Relaxed surfaces of LiSr2TaN3F (Pbca)

Miller indices refer to the conventional cell with roughly a = 5.6 Å, b = 15.9 Å, c = 10.8 Å. A slab's termination, or an adsorbate's site, needn't be the most stable one. Unless it was free, the lattice is the bulk crystal's, which may come from another functional.

A (112) slab (24 F, 24 Li, 72 N, 48 Sr and 24 Ta atoms), relaxed in r2SCAN:
192
Lattice="15.5591 0 0 4.0682 16.3379 0 0 0 27.1726" pbc="T T F"
Li 15.142 0.362 7.712
F 17.583 15.959 7.813
Sr 5.374 10.393 8.004
Li 12.014 0.38 8.322
F 7.646 9.7 8.26
N 15.175 2.421 8.437
Ta 17.142 10.901 8.498
Sr 8.105 4.024 8.778
N 10.84 7.247 8.788
N 5.016 15.446 8.771
Sr 10.035 9.617 8.884
N 3.04 9.853 8.934
Ta 13.738 10.636 8.93
Sr 4.144 3.81 8.982
Sr 15.712 4.769 9.044
N 11.945 2.174 9.075
Sr 11.977 4.963 9.148
Sr 13.123 15.092 9.116
F 14.037 6.787 9.19
N 13.552 12.425 9.205
N 8.814 1.309 9.3
Li 15.544 7.922 9.333
N 15.557 10.052 9.345
N 5.655 12.343 9.267
Ta 9.331 14.124 9.312
N 7.304 6.296 9.37
N 9.653 12.322 9.405
Li 12.49 7.852 9.534
Li 7.3 8.328 9.546
N 17.428 12.396 9.487
Sr 1.482 1.361 9.587
F 15.473 15.352 9.582
F 4.086 1.461 9.838
Ta 13.84 2.257 9.792
Ta 5.842 14.139 9.854
Sr 18.128 14.894 9.94
Li 3.932 8.273 9.981
N 4.154 6.218 10.058
Ta 10.346 2.086 10.184
F 5.714 9.265 10.159
N 12.576 9.827 10.199
N 10.783 14.863 10.253
N 2.197 3.971 10.429
N 7.796 14.455 10.425
Sr 6.598 1.197 10.514
N 6.134 3.788 10.451
N 9.923 3.944 10.477
Ta 6.036 5.753 10.647
N 16.62 6.835 10.621
N 13.975 3.966 10.702
Sr 9.404 6.635 10.711
Sr 7.636 11.427 10.695
Sr 3.841 11.469 10.896
N 14.578 0.959 11.047
Sr 11.627 12.456 11.029
Sr 15.457 12.635 11.029
Ta 2.569 5.748 11.091
N 8.77 9.116 11.068
Li 3.712 0.061 11.23
F 11.964 6.276 11.37
Li 15.209 15.643 11.444
N 4.739 14.174 11.496
F 13.561 14.601 11.531
Sr 16.751 9.187 11.635
Sr 14.392 6.279 11.846
F 2.042 0.871 11.905
N 10.924 1.317 11.96
F 3.625 8.95 11.988
Li 4.45 16.144 11.977
Li 11.893 15.4 12.051
Ta 13.037 9.726 12.202
Sr 3.906 2.941 12.415
N 6.735 6.246 12.391
N 16.597 14.483 12.423
Sr 15.639 2.859 12.528
Sr 11.728 3.929 12.617
Sr 7.918 3.935 12.686
Sr 6.161 8.783 12.653
Ta 9.557 9.615 12.736
N 7.835 1.031 12.768
N 14.491 8.671 12.816
N 9.395 11.513 12.831
N 13.384 11.482 12.846
N 17.191 11.522 12.846
Sr 8.92 14.178 12.837
N 4.786 0.441 12.913
N 3.112 5.588 13.02
Li 11.456 6.959 13.03
N 5.618 11.489 12.959
Sr 13.102 0.528 13.141
F 9.792 5.996 13.148
N 11.451 9.083 13.168
Ta 5.24 13.346 13.228
F 11.412 14.08 13.288
Ta 9.7 1.252 13.507
Li 3.326 7.652 13.471
Li 8.164 6.837 13.701
Ta 17.35 13.237 13.666
F 15.638 0.41 13.885
Ta 6.251 1.144 13.945
N 15.599 5.406 14.004
F 17.258 8.494 14.025
Sr 13.948 13.962 14.032
Li 15.594 7.53 14.142
N 5.873 3 14.213
N 8.379 8.902 14.153
Sr 2.571 0.312 14.336
N 2.095 2.977 14.342
N 9.859 2.968 14.326
N 13.666 3.008 14.327
N 6.705 14.049 14.26
Ta 1.934 4.875 14.437
N 12.559 5.819 14.356
N 3.656 13.459 14.404
Sr 5.33 5.707 14.52
Sr 3.573 10.554 14.487
Sr 15.322 10.561 14.555
Sr 11.411 11.631 14.645
N 10.453 0.007 14.75
N 4.756 8.244 14.781
Sr 7.585 11.548 14.758
Ta 14.013 4.763 14.971
Li 19.226 15.427 15.122
F 7.866 5.539 15.184
N 16.126 13.173 15.213
Li 11.109 14.684 15.195
Sr 12.658 8.211 15.326
F 9.449 13.618 15.267
Sr 10.299 5.303 15.538
F 17.557 16.227 15.642
N 6.752 0.316 15.676
Li 15.91 15.185 15.728
F 15.086 8.213 15.803
Li 7.779 14.429 15.943
Sr 11.593 1.855 16.144
Sr 15.423 2.033 16.143
N 2.721 5.374 16.104
Ta 8.922 8.742 16.081
N 12.472 13.53 16.126
Sr 7.65 3.02 16.276
Sr 3.855 3.063 16.477
Sr 2.087 7.855 16.461
Ta 5.455 8.736 16.525
N 13.075 10.524 16.471
N 10.43 7.654 16.552
N 3.695 0.035 16.747
N 9.294 10.519 16.744
N 17.127 10.546 16.695
N 5.357 10.701 16.721
Sr 4.893 13.292 16.659
N 4.776 15.965 16.92
N 14.474 4.662 16.974
F 5.777 5.225 17.013
Ta 16.704 12.403 16.989
N 7.337 8.272 17.115
Li 7.558 6.217 17.192
Sr 12.99 15.934 17.232
Ta 5.649 0.351 17.319
F 7.405 13.029 17.334
Ta 13.21 12.233 17.381
Li 4.191 6.162 17.626
Li 14.56 6.638 17.639
Sr 10.009 13.128 17.586
F 15.646 15.475 17.59
N 9.622 2.094 17.686
N 1.838 2.168 17.768
N 11.493 4.437 17.828
Li 11.506 6.567 17.839
N 4.187 8.193 17.803
Ta 2.16 0.366 17.86
N 5.836 2.147 17.905
N 18.236 13.181 17.873
N 13.498 2.065 17.968
F 13.013 7.703 17.983
Sr 15.073 9.527 18.025
Sr 11.338 9.721 18.128
N 15.105 12.315 18.097
Sr 17.996 15.736 18.057
Ta 13.312 3.854 18.243
N 8.451 4.637 18.239
Sr 7.347 10.68 18.19
Sr 1.456 4.873 18.289
N 16.21 7.243 18.385
Sr 3.385 10.466 18.394
N 10.543 15.382 18.402
Ta 9.908 3.588 18.674
N 11.875 12.069 18.736
F 3.844 4.789 18.912
Li 15.036 14.11 18.851
Sr 6.117 4.097 19.169
F 13.535 14.868 19.359
Li 11.908 14.128 19.46
